Relaxed crystal structures

MgCrF5 (C2/c), relaxed in r2SCAN+U:
{"group": "C2/c", "cell": {"a": 8.374, "b": 6.105, "c": 7.251, "beta": 115.75}, "sites": [["Mg", "4e", 0, 0.4708, 0.25], ["Cr", "4a", 0, 0, 0], ["F", "4e", 0, 0.1121, 0.25], ["F", "8f", 0.0219, 0.3035, 0.9576], ["F", "8f", 0.247, 0.0404, 0.6346]]}

MgCrF7 (Imma), relaxed in r2SCAN+U:
{"group": "Imma", "cell": {"a": 7.141, "b": 10.876, "c": 6.363}, "sites": [["Mg", "4c", 0.25, 0.25, 0.25], ["Cr", "4b", 0, 0, 0.5], ["F", "4e", 0, 0.25, 0.1546], ["F", "8h", 0, 0.4681, 0.7621], ["F", "16j", 0.1792, 0.3853, 0.459]]}

Mg2AlCr2F15 (P1), relaxed in r2SCAN+U:
{"group": "P1", "cell": {"a": 5.236, "b": 5.236, "c": 11.262, "alpha": 90.06, "beta": 103.27, "gamma": 119.68}, "sites": [["Mg", "1a", 0, 0, 0], ["Mg", "1a", 0.4062, 0.1906, 0.5922], ["Al", "1a", 0.6189, 0.7939, 0.4097], ["Cr", "1a", 0.2032, 0.5993, 0.7989], ["Cr", "1a", 0.8034, 0.3934, 0.2086], ["F", "1a", 0.0062, 0.0105, 0.4781], ["F", "1a", 0.0602, 0.748, 0.8965], ["F", "1a", 0.1784, 0.3294, 0.9061], ["F", "1a", 0.1835, 0.5942, 0.3146], ["F", "1a", 0.2319, 0.8799, 0.7013], ["F", "1a", 0.3448, 0.4506, 0.7024], ["F", "1a", 0.4318, 0.1833, 0.1051], ["F", "1a", 0.5046, 0.9448, 0.5081], ["F", "1a", 0.5541, 0.4894, 0.4859], ["F", "1a", 0.5936, 0.855, 0.8946], ["F", "1a", 0.6681, 0.1091, 0.3109], ["F", "1a", 0.6714, 0.621, 0.2821], ["F", "1a", 0.8155, 0.3447, 0.7114], ["F", "1a", 0.9135, 0.664, 0.106], ["F", "1a", 0.93, 0.1863, 0.1306]]}
